Relaxed structures: R-3m CuCrO2(1-102) on P-31m BaSb2O6(11-20)

3 cells of CuCrO2(1-102) on 1 of BaSb2O6(11-20), with [1-10-1] along [0001]; the film is strained by +3.3% and −3.4% in the plane and +0.6% along its normal. The learned potential PET-MAD placed the film on the substrate, for up to three pairs of terminations. DFT then relaxed up to 6 Å on each side of the interface, with the rest of the substrate held and the rest of the film rigid, and the same atoms of each slab alone.

The interface (7 Ba, 24 Cr, 24 Cu, 90 O and 14 Sb atoms), relaxed in r2SCAN+rVV10:
159
Lattice="5.7583 0 0 0 9.2031 0 0 0 51.2" pbc="T T F"
O 3.968 7.436 6.849
O 3.975 1.765 6.853
O 4.524 4.601 7.669
Ba 5.619 9.2 7.878
Sb 3.295 3.063 7.978
Sb 3.294 6.137 7.978
O 2.006 4.6 8.05
O 1.864 1.932 8.916
O 1.864 7.271 8.916
O 4.148 2.797 9.726
O 4.148 6.406 9.723
O 3.994 0 9.971
Ba 0.183 4.601 10.397
Sb 2.878 1.539 10.608
Sb 2.878 7.663 10.607
O 1.72 -0.001 11.145
O 1.754 2.828 11.631
O 1.754 6.376 11.63
O 4 1.768 12.251
O 4 7.435 12.251
O 4 4.602 12.657
Ba 0 0 13.272
Sb 2.879 3.068 13.272
Sb 2.879 6.135 13.272
O 1.758 4.602 13.887
O 1.758 1.768 14.293
O 1.758 7.435 14.293
O 4 2.833 14.908
O 4 6.37 14.908
O 4 0 15.314
Sb 2.879 1.534 15.928
Ba 0 4.602 15.928
Sb 2.879 7.669 15.928
O 1.758 0 16.543
O 1.758 2.833 16.95
O 1.758 6.37 16.95
O 4 1.768 17.564
O 4 7.435 17.564
O 4 4.602 17.971
Ba 0 0 18.585
Sb 2.879 3.068 18.585
Sb 2.879 6.135 18.585
O 1.758 4.602 19.2
O 1.788 1.75 19.607
O 1.788 7.453 19.607
O 4.019 2.822 20.208
O 4.019 6.382 20.208
O 4.057 0.001 20.709
Sb 2.902 1.545 21.251
Ba 5.713 4.602 21.289
Sb 2.902 7.659 21.251
O 1.789 0.001 21.846
O 1.767 2.867 22.223
O 1.767 6.338 22.223
O 4.028 1.848 22.892
O 4.028 7.356 22.892
O 3.899 4.603 23.342
Ba 5.728 0.001 23.788
Sb 2.805 3.038 23.918
Sb 2.805 6.167 23.919
O 1.711 4.603 24.662
O 1.746 1.671 24.755
O 1.746 7.535 24.755
O 3.625 3.074 25.844
O 3.625 6.133 25.843
O 3.668 0.002 26.062
Cr 2.491 1.497 26.53
Cr 2.491 7.71 26.53
Cu 5.334 3.106 26.58
Cr 2.436 4.603 26.561
Cu 5.334 6.101 26.58
Cu 5.274 0.002 26.907
O 1.332 0.002 27.143
O 1.327 3.082 27.134
O 1.327 6.125 27.134
O 3.06 4.604 28.423
O 3.059 1.549 28.457
O 3.059 7.659 28.457
Cr 1.927 0.002 29.022
Cu 4.788 1.549 29.025
Cr 1.907 3.068 29.018
Cu 4.796 4.604 28.974
Cr 1.907 6.138 29.017
Cu 4.788 7.66 29.025
O 0.766 1.538 29.577
O 0.76 4.604 29.573
O 0.766 7.67 29.577
O 2.466 0 30.928
O 2.466 3.07 30.922
O 2.466 6.134 30.922
Cu 4.193 -0.001 31.475
Cr 1.314 1.529 31.476
Cu 4.193 3.067 31.475
Cr 1.314 4.597 31.476
Cu 4.193 6.135 31.475
Cr 1.314 7.665 31.476
O 0.164 0.037 32.013
O 0.164 3.105 32.013
O 0.164 6.173 32.013
O 1.791 1.49 33.385
O 1.791 4.558 33.385
O 1.791 7.625 33.385
Cu 3.52 1.533 33.922
Cr 0.641 3.063 33.922
Cu 3.52 4.601 33.922
Cr 0.641 6.131 33.922
Cu 3.52 7.669 33.922
Cr 0.641 9.198 33.922
O 5.25 1.571 34.459
O 5.25 4.639 34.459
O 5.25 7.707 34.459
O 1.118 3.024 35.831
O 1.118 6.091 35.831
O 1.118 9.159 35.831
Cu 2.847 -0.001 36.368
Cr 5.726 1.529 36.368
Cu 2.847 3.067 36.368
Cr 5.726 4.597 36.368
Cu 2.847 6.135 36.368
Cr 5.726 7.665 36.368
O 4.577 0.037 36.905
O 4.577 3.105 36.905
O 4.577 6.173 36.905
O 0.445 1.49 38.277
O 0.445 4.558 38.277
O 0.445 7.625 38.277
Cu 2.175 1.533 38.814
Cr 5.053 3.063 38.815
Cu 2.175 4.601 38.814
Cr 5.053 6.131 38.815
Cu 2.175 7.669 38.814
Cr 5.053 9.198 38.815
O 3.904 1.571 39.352
O 3.904 4.639 39.352
O 3.904 7.707 39.352
O 5.56 0.015 40.702
O 5.56 3.083 40.702
O 5.56 6.151 40.702
Cu 1.537 0.017 41.231
Cu 1.537 3.085 41.231
Cu 1.537 6.152 41.231
Cr 4.438 1.553 41.286
Cr 4.438 4.621 41.286
Cr 4.438 7.689 41.286
O 3.27 0.022 41.785
O 3.27 3.09 41.785
O 3.27 6.157 41.785
O 4.903 1.547 43.222
O 4.903 4.614 43.222
O 4.903 7.682 43.222
Cr 3.578 0.037 43.685
Cu 0.925 1.559 43.683
Cr 3.578 3.105 43.685
Cu 0.925 4.627 43.683
Cr 3.578 6.172 43.685
Cu 0.925 7.694 43.683
O 2.649 1.572 44.328
O 2.649 4.64 44.328
O 2.649 7.707 44.328

The strained slab of R-3m CuCrO2(1-102) alone (24 Cr, 24 Cu and 48 O atoms), relaxed in r2SCAN+rVV10:
96
Lattice="5.7583 0 0 0 9.2031 0 0 0 32" pbc="T T F"
O 3.719 0.005 6.92
O 3.719 3.072 6.92
O 3.719 6.14 6.92
Cu 5.422 0.007 7.516
Cr 2.691 1.54 7.477
Cu 5.422 3.074 7.516
Cr 2.691 4.607 7.477
Cu 5.422 6.142 7.516
Cr 2.691 7.675 7.477
O 1.432 0.01 7.943
O 1.432 3.078 7.943
O 1.432 6.145 7.943
O 3.072 1.543 9.353
O 3.072 4.611 9.353
O 3.072 7.678 9.353
Cr 1.911 0.009 9.87
Cu 4.817 1.543 9.856
Cr 1.911 3.077 9.87
Cu 4.817 4.611 9.856
Cr 1.911 6.144 9.87
Cu 4.817 7.679 9.855
O 0.777 1.544 10.432
O 0.777 4.612 10.432
O 0.777 7.68 10.432
O 2.457 0.011 11.781
O 2.457 3.079 11.781
O 2.457 6.147 11.781
Cu 4.186 0.011 12.339
Cr 1.307 1.541 12.339
Cu 4.186 3.079 12.339
Cr 1.307 4.609 12.339
Cu 4.186 6.147 12.339
Cr 1.307 7.677 12.339
O 0.157 0.049 12.876
O 0.157 3.117 12.876
O 0.157 6.185 12.876
O 1.784 1.502 14.248
O 1.784 4.57 14.248
O 1.784 7.637 14.248
Cr 0.634 0.007 14.785
Cu 3.513 1.545 14.785
Cr 0.634 3.075 14.785
Cu 3.513 4.613 14.785
Cr 0.634 6.143 14.785
Cu 3.513 7.681 14.785
O 5.243 1.583 15.322
O 5.243 4.651 15.322
O 5.243 7.719 15.322
O 1.111 3.036 16.694
O 1.111 6.104 16.694
O 1.111 9.171 16.694
Cu 2.84 0.011 17.231
Cr 5.719 1.541 17.232
Cu 2.84 3.079 17.231
Cr 5.719 4.609 17.232
Cu 2.84 6.147 17.231
Cr 5.719 7.677 17.232
O 4.57 0.049 17.769
O 4.57 3.117 17.769
O 4.57 6.185 17.769
O 0.438 1.502 19.14
O 0.438 4.57 19.14
O 0.438 7.637 19.14
Cr 5.046 0.007 19.678
Cu 2.167 1.545 19.677
Cr 5.046 3.075 19.678
Cu 2.167 4.613 19.677
Cr 5.046 6.143 19.678
Cu 2.167 7.681 19.677
O 3.897 1.583 20.215
O 3.897 4.651 20.215
O 3.897 7.719 20.215
O 5.553 0.027 21.565
O 5.553 3.095 21.565
O 5.553 6.163 21.565
Cu 1.53 0.029 22.095
Cr 4.431 1.565 22.15
Cu 1.53 3.097 22.095
Cr 4.431 4.633 22.15
Cu 1.53 6.164 22.095
Cr 4.431 7.701 22.15
O 3.263 0.034 22.648
O 3.263 3.102 22.648
O 3.263 6.169 22.648
O 4.896 1.559 24.085
O 4.896 4.627 24.085
O 4.896 7.694 24.085
Cr 3.571 0.049 24.548
Cu 0.918 1.571 24.546
Cr 3.571 3.117 24.548
Cu 0.918 4.639 24.546
Cr 3.571 6.184 24.548
Cu 0.918 7.707 24.546
O 2.642 1.584 25.191
O 2.642 4.652 25.191
O 2.642 7.719 25.191
